Relaxed structures from a DFT study of the reaction NH3(g) → NH2* + H* (dissociative adsorption; NH2 goes to the Ga atom and H to the N atom) at two bonded surface atoms (bare Ga and bare N) on clean GaN(10-10), with one In atom in the nearest like top site that isn't bonded to the site

They can include metastable forms and reference structures, such as a clean host or a free molecule. Learned potentials proposed many of the starting structures, and made any amorphous part.

A slab (Ga47H19InN49), relaxed in r2SCAN+rVV10 with the first 48 atoms held:
116
Lattice="12.7076 0 0 0 10.3482 0 0 0 22.5" pbc="T T F"
H 0 4.658 6
H 3.177 4.658 6
H 6.354 4.658 6
H 9.531 4.658 6
H 0 9.832 6
H 3.177 9.832 6
H 6.354 9.832 6
H 9.531 9.832 6
H 0 2.281 6.529
H 3.177 2.281 6.529
H 6.354 2.281 6.529
H 9.531 2.281 6.529
H 0 7.455 6.529
H 3.177 7.455 6.529
H 6.354 7.455 6.529
H 9.531 7.455 6.529
Ga 0 0 7.483
Ga 3.177 0 7.483
Ga 6.354 0 7.483
Ga 9.531 0 7.483
N 0 1.949 7.483
N 3.177 1.949 7.483
N 6.354 1.949 7.483
N 9.531 1.949 7.483
Ga 0 5.174 7.483
Ga 3.177 5.174 7.483
Ga 6.354 5.174 7.483
Ga 9.531 5.174 7.483
N 0 7.123 7.483
N 3.177 7.123 7.483
N 6.354 7.123 7.483
N 9.531 7.123 7.483
Ga 1.589 2.587 8.4
Ga 4.765 2.587 8.4
Ga 7.942 2.587 8.4
Ga 11.119 2.587 8.4
N 1.589 4.536 8.4
N 4.765 4.536 8.4
N 7.942 4.536 8.4
N 11.119 4.536 8.4
Ga 1.589 7.761 8.4
Ga 4.765 7.761 8.4
Ga 7.942 7.761 8.4
Ga 11.119 7.761 8.4
N 1.589 9.71 8.4
N 4.765 9.71 8.4
N 7.942 9.71 8.4
N 11.119 9.71 8.4
N 1.589 1.928 10.228
N 4.764 1.926 10.217
N 7.942 1.919 10.212
N 11.121 1.926 10.217
Ga 4.762 5.135 10.247
Ga 7.942 5.139 10.239
Ga 11.122 5.136 10.247
N 1.588 7.094 10.216
N 4.774 7.097 10.22
N 7.942 7.097 10.217
N 11.111 7.097 10.22
Ga 1.589 10.311 10.244
Ga 4.77 10.308 10.244
Ga 7.942 10.302 10.246
Ga 11.114 10.308 10.244
Ga 1.588 5.131 10.25
Ga 0.001 2.585 11.122
Ga 3.176 2.585 11.122
Ga 6.357 2.577 11.096
Ga 9.528 2.577 11.096
Ga 3.181 7.76 11.094
Ga 6.369 7.762 11.127
Ga 9.516 7.762 11.127
Ga 12.704 7.76 11.094
N 0.004 4.524 11.185
N 3.173 4.524 11.185
N 6.357 4.515 11.161
N 9.527 4.515 11.161
N 3.179 9.693 11.153
N 6.354 9.699 11.165
N 9.53 9.699 11.165
N 12.706 9.693 11.153
N 3.267 1.875 12.974
N 6.38 1.902 12.986
N 9.504 1.902 12.986
N 12.617 1.875 12.974
N 3.179 7.105 12.983
N 6.368 7.085 12.989
N 9.517 7.085 12.989
N 12.706 7.105 12.983
Ga 6.349 5.148 13.055
Ga 9.536 5.148 13.055
Ga 3.181 5.162 13.1
Ga 12.703 5.162 13.1
Ga 3.205 10.291 13.069
Ga 6.382 10.291 13.094
Ga 9.502 10.291 13.094
Ga 12.679 10.291 13.069
Ga 4.811 2.732 13.616
Ga 7.942 2.73 13.63
Ga 11.074 2.732 13.615
Ga 1.588 7.914 13.639
Ga 4.781 7.899 13.61
Ga 11.103 7.899 13.61
In 1.588 2.69 13.943
N 4.775 4.523 13.903
N 7.942 4.529 13.917
N 11.11 4.523 13.903
Ga 7.942 7.847 13.85
N 1.588 9.722 13.884
N 4.781 9.683 13.904
N 7.942 9.687 13.927
N 11.104 9.683 13.904
N 1.589 4.72 14.02
H 7.942 5.804 15.281
N 7.943 6.802 15.609
H 7.125 6.97 16.186
H 8.763 6.969 16.183

A slab (Ga47H19InN49), relaxed in r2SCAN+rVV10 with the first 48 atoms held:
116
Lattice="12.7076 0 0 0 10.3482 0 0 0 22.5" pbc="T T F"
H 0 4.658 6
H 3.177 4.658 6
H 6.354 4.658 6
H 9.531 4.658 6
H 0 9.832 6
H 3.177 9.832 6
H 6.354 9.832 6
H 9.531 9.832 6
H 0 2.281 6.529
H 3.177 2.281 6.529
H 6.354 2.281 6.529
H 9.531 2.281 6.529
H 0 7.455 6.529
H 3.177 7.455 6.529
H 6.354 7.455 6.529
H 9.531 7.455 6.529
Ga 0 0 7.483
Ga 3.177 0 7.483
Ga 6.354 0 7.483
Ga 9.531 0 7.483
N 0 1.949 7.483
N 3.177 1.949 7.483
N 6.354 1.949 7.483
N 9.531 1.949 7.483
Ga 0 5.174 7.483
Ga 3.177 5.174 7.483
Ga 6.354 5.174 7.483
Ga 9.531 5.174 7.483
N 0 7.123 7.483
N 3.177 7.123 7.483
N 6.354 7.123 7.483
N 9.531 7.123 7.483
Ga 1.589 2.587 8.4
Ga 4.765 2.587 8.4
Ga 7.942 2.587 8.4
Ga 11.119 2.587 8.4
N 1.589 4.536 8.4
N 4.765 4.536 8.4
N 7.942 4.536 8.4
N 11.119 4.536 8.4
Ga 1.589 7.761 8.4
Ga 4.765 7.761 8.4
Ga 7.942 7.761 8.4
Ga 11.119 7.761 8.4
N 1.589 9.71 8.4
N 4.765 9.71 8.4
N 7.942 9.71 8.4
N 11.119 9.71 8.4
N 1.597 1.931 10.23
N 4.765 1.927 10.215
N 7.934 1.925 10.216
N 11.12 1.926 10.215
Ga 4.761 5.125 10.25
Ga 7.939 5.129 10.246
Ga 11.122 5.129 10.249
N 1.588 7.094 10.218
N 4.766 7.092 10.216
N 7.943 7.096 10.219
N 11.118 7.095 10.219
Ga 1.59 10.318 10.243
Ga 4.766 10.318 10.237
Ga 7.942 10.312 10.243
Ga 11.118 10.312 10.244
Ga 1.592 5.127 10.251
Ga 0.005 2.584 11.116
Ga 3.193 2.586 11.15
Ga 6.34 2.586 11.123
Ga 9.525 2.583 11.092
Ga 0 7.762 11.097
Ga 3.179 7.756 11.097
Ga 6.353 7.752 11.1
Ga 9.53 7.761 11.101
N 0.006 4.523 11.181
N 3.172 4.526 11.183
N 6.352 4.523 11.165
N 9.53 4.52 11.164
N 0 9.694 11.156
N 3.183 9.689 11.153
N 6.35 9.69 11.16
N 9.529 9.697 11.167
N 3.282 1.88 12.979
N 6.369 1.907 12.981
N 9.511 1.901 12.981
N 12.616 1.872 12.967
N 3.188 7.106 12.987
N 6.355 7.078 12.991
N 9.525 7.08 12.992
N 12.701 7.108 12.986
Ga 3.192 10.303 13.047
Ga 3.208 5.148 13.102
Ga 6.331 5.12 13.089
Ga 9.523 5.136 13.084
Ga 12.705 5.163 13.094
Ga 6.368 10.315 13.055
Ga 9.526 10.307 13.092
Ga 12.686 10.292 13.073
Ga 7.938 2.735 13.604
Ga 11.077 2.735 13.612
Ga 1.592 7.904 13.642
Ga 4.777 7.897 13.635
Ga 7.939 7.9 13.629
Ga 11.108 7.901 13.633
Ga 4.814 2.671 13.844
In 1.592 2.702 13.911
N 4.768 4.516 13.925
N 7.937 4.521 13.896
N 11.116 4.524 13.894
N 1.595 9.714 13.891
N 4.779 9.693 13.926
N 7.935 9.69 13.907
N 11.109 9.686 13.913
N 1.593 4.731 14.008
H 4.819 0.625 15.275
N 4.871 1.621 15.611
H 5.739 1.748 16.123
H 4.112 1.806 16.258

A slab (Ga47H19InN49), relaxed in r2SCAN+rVV10 with the first 48 atoms held:
116
Lattice="12.7076 0 0 0 10.3482 0 0 0 22.5" pbc="T T F"
H 0 4.658 6
H 3.177 4.658 6
H 6.354 4.658 6
H 9.531 4.658 6
H 0 9.832 6
H 3.177 9.832 6
H 6.354 9.832 6
H 9.531 9.832 6
H 0 2.281 6.529
H 3.177 2.281 6.529
H 6.354 2.281 6.529
H 9.531 2.281 6.529
H 0 7.455 6.529
H 3.177 7.455 6.529
H 6.354 7.455 6.529
H 9.531 7.455 6.529
Ga 0 0 7.483
Ga 3.177 0 7.483
Ga 6.354 0 7.483
Ga 9.531 0 7.483
N 0 1.949 7.483
N 3.177 1.949 7.483
N 6.354 1.949 7.483
N 9.531 1.949 7.483
Ga 0 5.174 7.483
Ga 3.177 5.174 7.483
Ga 6.354 5.174 7.483
Ga 9.531 5.174 7.483
N 0 7.123 7.483
N 3.177 7.123 7.483
N 6.354 7.123 7.483
N 9.531 7.123 7.483
Ga 1.589 2.587 8.4
Ga 4.765 2.587 8.4
Ga 7.942 2.587 8.4
Ga 11.119 2.587 8.4
N 1.589 4.536 8.4
N 4.765 4.536 8.4
N 7.942 4.536 8.4
N 11.119 4.536 8.4
Ga 1.589 7.761 8.4
Ga 4.765 7.761 8.4
Ga 7.942 7.761 8.4
Ga 11.119 7.761 8.4
N 1.589 9.71 8.4
N 4.765 9.71 8.4
N 7.942 9.71 8.4
N 11.119 9.71 8.4
N 1.589 1.926 10.225
N 4.766 1.926 10.215
N 7.942 1.922 10.215
N 11.119 1.926 10.215
Ga 1.589 5.136 10.244
Ga 4.761 5.136 10.249
Ga 7.942 5.133 10.246
Ga 11.123 5.136 10.249
N 1.588 7.094 10.216
N 4.758 7.097 10.222
N 7.942 7.097 10.218
N 11.126 7.097 10.222
Ga 1.589 10.308 10.244
Ga 4.765 10.308 10.243
Ga 7.942 10.306 10.246
Ga 11.12 10.308 10.243
Ga 0.001 2.583 11.118
Ga 3.176 2.583 11.118
Ga 6.356 2.583 11.098
Ga 9.529 2.583 11.098
Ga 0.015 7.757 11.127
Ga 3.161 7.757 11.127
Ga 6.35 7.761 11.097
Ga 9.534 7.761 11.097
N -0.001 9.691 11.15
N 3.178 9.691 11.15
N 0.009 4.523 11.182
N 3.168 4.523 11.182
N 6.352 4.52 11.167
N 9.533 4.52 11.167
N 6.353 9.697 11.165
N 9.531 9.697 11.165
N 3.279 1.872 12.961
N 6.378 1.904 12.988
N 9.506 1.904 12.988
N 12.606 1.872 12.961
N 0.015 7.113 13
N 3.161 7.113 13
N 6.36 7.078 12.986
N 9.523 7.078 12.986
Ga 6.356 5.14 13.086
Ga 9.529 5.14 13.086
Ga 3.179 5.165 13.08
Ga 12.706 5.165 13.08
Ga 3.188 10.283 13.059
Ga 6.354 10.305 13.091
Ga 9.53 10.305 13.091
Ga 12.696 10.283 13.059
Ga 4.808 2.738 13.615
Ga 7.942 2.737 13.631
Ga 11.076 2.738 13.615
Ga 4.768 7.895 13.612
Ga 7.942 7.904 13.626
Ga 11.116 7.895 13.611
In 1.589 2.628 13.943
N 4.762 4.528 13.904
N 7.943 4.526 13.905
N 11.123 4.528 13.904
Ga 1.588 7.899 13.863
N 4.771 9.68 13.903
N 7.942 9.691 13.902
N 11.114 9.68 13.903
N 1.589 9.761 13.901
N 1.588 4.67 14.023
H 1.586 5.909 15.29
N 1.581 6.916 15.636
H 0.754 7.087 16.199
H 2.393 7.092 16.218
